Relaxed structures from a DFT study of CH3C(N)NH2 adsorbed on Al/Co-terminated CoAl(110)

They can include metastable forms and reference structures, such as a clean host or a free molecule. Learned potentials proposed many of the starting structures, and made any amorphous part.

A slab (Al32C2Co32H5N2), relaxed in rev-vdW-DF2 with the first 32 atoms held:
73
Lattice="9.8332 0 0 -3.2777 9.2708 0 0 0 22.5" pbc="T T F"
Al 0 0 6
Co 2.458 0 6
Al 4.917 0 6
Co 7.375 0 6
Co -0.819 2.318 6
Al 1.639 2.318 6
Co 4.097 2.318 6
Al 6.555 2.318 6
Al -1.639 4.635 6
Co 0.819 4.635 6
Al 3.278 4.635 6
Co 5.736 4.635 6
Co -2.458 6.953 6
Al 0 6.953 6
Co 2.458 6.953 6
Al 4.917 6.953 6
Co 0.819 1.159 8.007
Al 3.278 1.159 8.007
Co 5.736 1.159 8.007
Al 8.194 1.159 8.007
Al 0 3.477 8.007
Co 2.458 3.477 8.007
Al 4.917 3.477 8.007
Co 7.375 3.477 8.007
Co -0.819 5.794 8.007
Al 1.639 5.794 8.007
Co 4.097 5.794 8.007
Al 6.555 5.794 8.007
Al -1.639 8.112 8.007
Co 0.819 8.112 8.007
Al 3.278 8.112 8.007
Co 5.736 8.112 8.007
Al 4.916 0 10.013
Co 7.37 0.001 9.997
Al 9.821 0.007 10.021
Al 1.638 2.316 9.988
Co 4.104 2.309 9.991
Al 6.556 2.314 10.016
Co 9.007 2.322 9.994
Al -1.637 4.637 10.032
Al 3.284 4.63 10.022
Co 5.745 4.628 9.988
Co 0.82 4.652 10.034
Co -2.435 6.962 10.023
Al 0.005 6.955 10.004
Co 2.455 6.951 10.019
Al 4.92 6.952 9.986
Co -0.831 9.257 10.025
Co 5.742 1.15 11.941
Co 0.839 1.208 11.925
Co 2.458 3.418 11.916
Co 7.368 3.453 11.946
Co 4.155 5.807 11.918
Co 5.693 8.074 11.923
Co -0.758 5.814 12.033
Co 0.852 8.021 11.975
Al 3.289 1.133 12.114
Al 8.214 1.138 12.127
Al 0 3.477 12.108
Al 4.906 3.472 12.124
Al 6.573 5.783 12.082
Al 3.275 8.1 12.136
Al -1.781 8.213 12.222
Al 1.781 5.708 12.295
N -0.434 7.367 13.227
C -0.307 6.235 13.977
N 1.11 5.887 14.253
H 1.184 4.992 14.75
H 1.567 6.617 14.822
H 7.565 6.282 14.867
C -1.253 5.945 15.117
H -1.292 4.87 15.341
H -0.924 6.482 16.028

A slab (Al32C2Co32H5N2), relaxed in rev-vdW-DF2 with the first 32 atoms held:
73
Lattice="9.8332 0 0 -3.2777 9.2708 0 0 0 22.5" pbc="T T F"
Al 0 0 6
Co 2.458 0 6
Al 4.917 0 6
Co 7.375 0 6
Co -0.819 2.318 6
Al 1.639 2.318 6
Co 4.097 2.318 6
Al 6.555 2.318 6
Al -1.639 4.635 6
Co 0.819 4.635 6
Al 3.278 4.635 6
Co 5.736 4.635 6
Co -2.458 6.953 6
Al 0 6.953 6
Co 2.458 6.953 6
Al 4.917 6.953 6
Co 0.819 1.159 8.007
Al 3.278 1.159 8.007
Co 5.736 1.159 8.007
Al 8.194 1.159 8.007
Al 0 3.477 8.007
Co 2.458 3.477 8.007
Al 4.917 3.477 8.007
Co 7.375 3.477 8.007
Co -0.819 5.794 8.007
Al 1.639 5.794 8.007
Co 4.097 5.794 8.007
Al 6.555 5.794 8.007
Al -1.639 8.112 8.007
Co 0.819 8.112 8.007
Al 3.278 8.112 8.007
Co 5.736 8.112 8.007
Co 7.371 0.008 10.002
Al 1.652 2.309 10.021
Co 4.109 2.313 9.996
Al 6.562 2.324 10.045
Co 9.006 2.316 10.009
Al -1.634 4.631 9.995
Co 0.821 4.643 10.005
Al 3.282 4.634 9.997
Co 5.749 4.645 10.009
Al -0.002 6.948 10.037
Co 7.37 6.938 10.009
Co 2.451 6.954 10.001
Al 4.901 6.964 10.02
Al -3.277 9.268 9.998
Co -0.814 9.261 9.997
Al 1.641 9.268 10.018
Co 0.827 1.098 11.936
Co 2.523 3.487 11.936
Co 4.067 5.754 11.929
Co 5.759 8.153 11.93
Co 5.735 1.134 11.957
Co 7.506 3.53 12.011
Co -0.812 5.659 11.996
Co 0.836 8.113 11.959
Al 3.275 1.156 12.134
Al 0.131 3.389 12.092
Al 4.963 3.464 12.102
Al 6.446 5.87 12.128
Al -1.617 8.071 12.107
Al 3.305 8.088 12.138
Al 8.194 1.174 12.152
Al 1.63 5.786 12.15
N 7.759 4.977 13.291
C 7.774 5.063 14.607
H -0.555 6.436 14.613
H 5.869 4.191 15.012
N -1.188 5.892 15.209
H 7.252 3.193 15.486
C 6.872 4.227 15.461
H -1.217 6.059 16.208
H 6.803 4.61 16.488

A slab (Al32C2Co32H5N2), relaxed in rev-vdW-DF2 with the first 32 atoms held:
73
Lattice="9.8332 0 0 -3.2777 9.2708 0 0 0 22.5" pbc="T T F"
Al 0 0 6
Co 2.458 0 6
Al 4.917 0 6
Co 7.375 0 6
Co -0.819 2.318 6
Al 1.639 2.318 6
Co 4.097 2.318 6
Al 6.555 2.318 6
Al -1.639 4.635 6
Co 0.819 4.635 6
Al 3.278 4.635 6
Co 5.736 4.635 6
Co -2.458 6.953 6
Al 0 6.953 6
Co 2.458 6.953 6
Al 4.917 6.953 6
Co 0.819 1.159 8.007
Al 3.278 1.159 8.007
Co 5.736 1.159 8.007
Al 8.194 1.159 8.007
Al 0 3.477 8.007
Co 2.458 3.477 8.007
Al 4.917 3.477 8.007
Co 7.375 3.477 8.007
Co -0.819 5.794 8.007
Al 1.639 5.794 8.007
Co 4.097 5.794 8.007
Al 6.555 5.794 8.007
Al -1.639 8.112 8.007
Co 0.819 8.112 8.007
Al 3.278 8.112 8.007
Co 5.736 8.112 8.007
Al 4.92 -0.001 10.018
Co 7.372 0.007 10
Al 1.652 2.308 10.021
Co 4.108 2.316 9.997
Al 6.559 2.321 10.036
Co 9.007 2.313 10.005
Al -1.633 4.632 9.995
Co 0.818 4.643 10.009
Al 3.281 4.636 9.998
Co 5.748 4.645 10.009
Al -0.004 6.945 10.045
Co 7.37 6.938 10.009
Co 2.45 6.954 10.002
Al 4.901 6.964 10.02
Al -3.275 9.267 9.997
Co -0.811 9.261 9.996
Co 0.831 1.095 11.936
Co 2.518 3.49 11.937
Co 4.067 5.758 11.931
Co 5.764 8.153 11.93
Co 5.741 1.143 11.959
Co 7.505 3.514 11.996
Co -0.826 5.652 12.011
Co 0.843 8.122 11.957
Al 3.279 1.162 12.134
Al 0.126 3.382 12.093
Al 4.962 3.469 12.107
Al 6.448 5.872 12.128
Al -1.611 8.072 12.102
Al 3.309 8.095 12.138
Al 8.199 1.17 12.15
Al 1.625 5.79 12.152
N 7.729 4.932 13.291
H 6.856 3.012 14.61
C 7.652 4.887 14.607
H -1.983 6.973 15.02
N 7.158 3.789 15.207
C -1.687 6.011 15.465
H -0.586 5.99 15.49
H 6.994 3.759 16.207
H -2.071 5.946 16.492

A slab (Al32C2Co32H5N2), relaxed in rev-vdW-DF2 with the first 32 atoms held:
73
Lattice="9.8332 0 0 -3.2777 9.2708 0 0 0 22.5" pbc="T T F"
Al 0 0 6
Co 2.458 0 6
Al 4.917 0 6
Co 7.375 0 6
Co -0.819 2.318 6
Al 1.639 2.318 6
Co 4.097 2.318 6
Al 6.555 2.318 6
Al -1.639 4.635 6
Co 0.819 4.635 6
Al 3.278 4.635 6
Co 5.736 4.635 6
Co -2.458 6.953 6
Al 0 6.953 6
Co 2.458 6.953 6
Al 4.917 6.953 6
Co 0.819 1.159 8.007
Al 3.278 1.159 8.007
Co 5.736 1.159 8.007
Al 8.194 1.159 8.007
Al 0 3.477 8.007
Co 2.458 3.477 8.007
Al 4.917 3.477 8.007
Co 7.375 3.477 8.007
Co -0.819 5.794 8.007
Al 1.639 5.794 8.007
Co 4.097 5.794 8.007
Al 6.555 5.794 8.007
Al -1.639 8.112 8.007
Co 0.819 8.112 8.007
Al 3.278 8.112 8.007
Co 5.736 8.112 8.007
Al 0.008 0.008 10.026
Al 4.91 0.006 10.01
Al 1.641 2.319 10.001
Co 4.088 2.325 9.988
Al 6.561 2.318 9.988
Co 9.016 2.304 10.015
Al -1.624 4.621 10.022
Co 0.83 4.628 10.001
Co 5.724 4.639 10.003
Al 0.002 6.944 9.994
Co 2.475 6.949 10.015
Al 4.906 6.94 10.025
Co 7.364 6.963 10.005
Co -0.819 9.268 9.989
Co 4.118 9.268 10.03
Al 3.281 4.638 10.056
Co 0.857 1.187 11.924
Co 5.7 1.254 11.891
Co 7.367 3.403 11.939
Co -0.756 5.798 11.935
Co 0.791 8.068 11.92
Co 2.431 3.431 11.955
Al 6.679 5.716 12.049
Co 5.806 7.992 11.983
Al 3.289 1.129 12.141
Al 4.892 3.501 12.125
Al 1.674 5.771 12.118
Co 4.184 5.825 12.08
Al -1.614 8.107 12.113
Al 3.166 8.19 12.072
Al -0.022 3.469 12.163
Al 8.207 1.106 12.259
N 4.555 8.739 13.295
C 5.266 7.754 13.913
N 4.491 6.481 14.02
H 5.027 5.778 14.543
H 3.619 6.639 14.548
H -3.101 8.969 14.894
C 6.178 8.038 15.077
H 6.906 7.228 15.234
H 5.582 8.156 16.002

A slab (Al32C2Co32H5N2), relaxed in rev-vdW-DF2 with the first 32 atoms held:
73
Lattice="9.8332 0 0 -3.2777 9.2708 0 0 0 22.5" pbc="T T F"
Al 0 0 6
Co 2.458 0 6
Al 4.917 0 6
Co 7.375 0 6
Co -0.819 2.318 6
Al 1.639 2.318 6
Co 4.097 2.318 6
Al 6.555 2.318 6
Al -1.639 4.635 6
Co 0.819 4.635 6
Al 3.278 4.635 6
Co 5.736 4.635 6
Co -2.458 6.953 6
Al 0 6.953 6
Co 2.458 6.953 6
Al 4.917 6.953 6
Co 0.819 1.159 8.007
Al 3.278 1.159 8.007
Co 5.736 1.159 8.007
Al 8.194 1.159 8.007
Al 0 3.477 8.007
Co 2.458 3.477 8.007
Al 4.917 3.477 8.007
Co 7.375 3.477 8.007
Co -0.819 5.794 8.007
Al 1.639 5.794 8.007
Co 4.097 5.794 8.007
Al 6.555 5.794 8.007
Al -1.639 8.112 8.007
Co 0.819 8.112 8.007
Al 3.278 8.112 8.007
Co 5.736 8.112 8.007
Al 0.004 0.003 10.017
Co 2.462 0.001 9.993
Al 1.645 2.326 10.012
Co 4.095 2.319 9.992
Al 6.56 2.317 10.007
Co 9.016 2.308 10.014
Al -1.634 4.632 10.017
Co 0.821 4.636 10.006
Al 3.272 4.626 10.004
Co 5.739 4.63 9.992
Al 0.004 6.949 10.018
Al 4.916 6.948 10.023
Co 2.467 6.953 10.01
Co 7.367 6.96 10.008
Al 1.64 9.267 10.002
Co 4.105 9.266 10.035
Co 0.848 1.177 11.915
Co 5.681 1.191 11.897
Co 7.384 3.46 11.939
Co 4.081 5.745 11.912
Co -0.808 5.782 11.942
Co 0.836 8.119 11.935
Co 5.839 8.056 11.948
Co 2.464 3.485 11.951
Al 3.27 1.166 12.147
Al 6.572 5.752 12.113
Al -1.588 8.101 12.117
Al 8.177 1.163 12.177
Al 0.007 3.476 12.156
Al 4.918 3.478 12.153
Al 1.639 5.798 12.164
Al 3.266 8.113 12.155
N 4.626 8.878 13.34
H 4.13 6.692 14.539
C 5.177 8.448 14.475
H 0.15 0.679 14.564
N 4.707 7.34 15.088
C 9.444 0.004 15.244
H -2.937 8.651 15.78
H 5.226 6.94 15.864
H 8.898 0.615 15.983
